Relaxed crystal structures

Mn5(HPO4)2(PO4)2·4H2O (C2/c), relaxed in r2SCAN+U:
{"group": "C2/c", "cell": {"a": 17.589, "b": 9.121, "c": 9.519, "beta": 96.49}, "sites": [["Mn", "4e", 0, 0.1034, 0.25], ["Mn", "8f", 0.1744, 0.0285, 0.8647], ["Mn", "8f", 0.1825, 0.4118, 0.8149], ["H", "8f", 0.0223, 0.2805, 1.012], ["H", "8f", 0.0329, 0.451, 0.8571], ["H", "8f", 0.0652, 0.4087, 0.2782], ["H", "8f", 0.2029, 0.3679, 0.5205], ["H", "8f", 0.2343, 0.154, 0.5862], ["P", "8f", 0.083, 0.1802, 0.5892], ["P", "8f", 0.1602, 0.2615, 0.1274], ["O", "8f", 0.0123, 0.2875, 0.5798], ["O", "8f", 0.0749, 0.2683, 0.1566], ["O", "8f", 0.0767, 0.0686, 0.7065], ["O", "8f", 0.077, 0.4866, 0.3486], ["O", "8f", 0.0838, 0.108, 0.444], ["O", "8f", 0.1556, 0.2709, 0.6315], ["O", "8f", 0.1633, 0.2368, 0.9667], ["O", "8f", 0.2007, 0.133, 0.2103], ["O", "8f", 0.2018, 0.4047, 0.1727], ["O", "8f", 0.2416, 0.4189, 0.47]]}

Li7Mn2O6F3 (P-31m), relaxed in r2SCAN+U:
{"group": "P-31m", "cell": {"a": 4.908, "c": 7.024}, "sites": [["Mn", "2c", "1/3", "2/3", 0], ["Li", "1a", 0, 0, 0], ["Li", "6k", 0.6694, 0, 0.3369], ["O", "6k", 0.3568, 0, 0.1511], ["F", "1b", 0, 0, 0.5], ["F", "2d", "1/3", "2/3", 0.5]]}

Li7Mn2O6F3 (C2/m), relaxed in r2SCAN+U:
{"group": "C2/m", "cell": {"a": 4.911, "b": 8.501, "c": 14.039, "beta": 90.09}, "sites": [["Li", "2a", 0, 0, 0], ["Li", "4g", 0, 0.3389, 0], ["O", "4i", 0.6888, 0, 0.0917], ["O", "8j", 0.1535, 0.1785, 0.0927], ["Li", "4i", 0.3318, 0, 0.1682], ["Mn", "8j", 0.3324, 0.3331, 0.168], ["O", "4i", 0.9751, 0, 0.2436], ["O", "8j", 0.5108, 0.1785, 0.2436], ["Li", "4i", 0.6621, 0, 0.3365], ["Li", "8j", 0.168, 0.1645, 0.3364], ["F", "4i", 0.3335, 0, 0.4164], ["F", "8j", 0.3325, 0.3337, 0.419], ["Li", "2c", 0, 0, 0.5], ["Li", "4h", 0, 0.3319, 0.5]]}

Li7Mn2O6F3 (R-3), relaxed in r2SCAN+U:
{"group": "R-3", "cell": {"a": 4.91, "c": 21.065}, "sites": [["Li", "3a", 0, 0, 0], ["Mn", "6c", 0, 0, 0.3333], ["O", "18f", 0.3573, 0.0002, 0.0504], ["Li", "18f", 0.6706, -0.0018, 0.1122], ["F", "6c", 0, 0, 0.165], ["F", "3b", 0, 0, 0.5]]}
